Relaxed structures from a DFT study of the recoil ejection of O from the surface of bare wurtzite ZnO(10-10)

They can include metastable forms, forms that only their symmetry keeps from distorting, and reference structures, such as a clean host or a free molecule. Many lattices were held, and may come from another functional. Learned potentials proposed many of the starting structures, and made any amorphous part.

A slab (64 O and 64 Zn atoms), relaxed in r2SCAN with the first 64 atoms held:
128
Lattice="12.9027 0 0 0 10.3924 0 0 0 23.3" pbc="T T F"
O 1.611 1.972 2
O 4.837 1.972 2
O 8.062 1.972 2
O 11.288 1.972 2
O 1.611 7.168 2
O 4.837 7.168 2
O 8.062 7.168 2
O 11.288 7.168 2
Zn 1.607 0.163 2.344
Zn 4.833 0.163 2.344
Zn 8.059 0.163 2.344
Zn 11.284 0.163 2.344
Zn 1.607 5.359 2.344
Zn 4.833 5.359 2.344
Zn 8.059 5.359 2.344
Zn 11.284 5.359 2.344
Zn 3.224 2.578 2.815
Zn 6.45 2.578 2.815
Zn 9.675 2.578 2.815
Zn 12.901 2.578 2.815
Zn 3.224 7.774 2.815
Zn 6.45 7.774 2.815
Zn 9.675 7.774 2.815
Zn 12.901 7.774 2.815
O 3.22 4.541 2.964
O 6.446 4.541 2.964
O 9.671 4.541 2.964
O 12.897 4.541 2.964
O 3.22 9.737 2.964
O 6.446 9.737 2.964
O 9.671 9.737 2.964
O 12.897 9.737 2.964
O 0.003 1.941 4.765
O 3.228 1.941 4.765
O 6.454 1.941 4.765
O 9.68 1.941 4.765
O 0.003 7.137 4.765
O 3.228 7.137 4.765
O 6.454 7.137 4.765
O 9.68 7.137 4.765
Zn -0.001 5.179 4.878
Zn 3.225 5.179 4.878
Zn 6.451 5.179 4.878
Zn 9.676 5.179 4.878
Zn -0.001 10.376 4.878
Zn 3.225 10.376 4.878
Zn 6.451 10.376 4.878
Zn 9.676 10.376 4.878
Zn 1.616 2.556 5.675
Zn 4.841 2.556 5.675
Zn 8.067 2.556 5.675
Zn 11.293 2.556 5.675
Zn 1.616 7.752 5.675
Zn 4.841 7.752 5.675
Zn 8.067 7.752 5.675
Zn 11.293 7.752 5.675
O 1.612 4.53 5.758
O 4.838 4.53 5.758
O 8.064 4.53 5.758
O 11.289 4.53 5.758
O 1.612 9.726 5.758
O 4.838 9.726 5.758
O 8.064 9.726 5.758
O 11.289 9.726 5.758
O 1.612 1.941 7.566
O 4.837 1.941 7.566
O 8.063 1.941 7.566
O 11.289 1.941 7.565
Zn 1.612 5.161 7.647
Zn 4.838 5.161 7.646
Zn 8.063 5.161 7.647
Zn 11.289 5.161 7.647
O 1.612 7.137 7.566
O 4.838 7.137 7.566
O 8.063 7.136 7.566
O 11.289 7.137 7.566
Zn 1.612 10.357 7.647
Zn 4.838 10.357 7.647
Zn 8.063 10.358 7.647
Zn 11.289 10.357 7.647
Zn -0.001 2.588 8.458
Zn 3.225 2.588 8.458
Zn 6.45 2.588 8.457
Zn 9.677 2.589 8.457
Zn -0.001 7.785 8.458
Zn 3.225 7.785 8.458
Zn 6.451 7.784 8.458
Zn 9.676 7.784 8.458
O -0.001 4.548 8.571
O 3.225 4.547 8.571
O 6.45 4.548 8.571
O 9.676 4.548 8.571
O -0.001 9.744 8.571
O 3.225 9.744 8.571
O 6.451 9.744 8.571
O 9.676 9.743 8.571
O 3.225 1.943 10.379
O 6.449 1.943 10.378
O 9.677 1.943 10.379
O 12.901 1.943 10.379
O -0.001 7.139 10.379
O 3.224 7.139 10.379
O 6.451 7.139 10.379
O 9.675 7.139 10.379
Zn 0 5.169 10.527
Zn 3.225 5.169 10.527
Zn 6.452 5.169 10.527
Zn 9.676 5.169 10.527
Zn -0.001 10.365 10.527
Zn 3.225 10.365 10.527
Zn 6.45 10.365 10.527
Zn 9.677 10.365 10.527
Zn 8.063 2.749 11.026
Zn 1.611 2.751 11.026
Zn 4.837 2.754 11.026
Zn 11.289 2.753 11.025
Zn 1.612 7.949 11.026
Zn 4.838 7.946 11.026
Zn 11.289 7.947 11.026
Zn 8.063 7.95 11.025
O 1.612 4.568 11.366
O 4.838 4.57 11.367
O 8.064 4.566 11.364
O 11.289 4.57 11.367
O 1.612 9.766 11.366
O 4.838 9.763 11.366
O 8.063 9.767 11.367
O 11.29 9.764 11.366
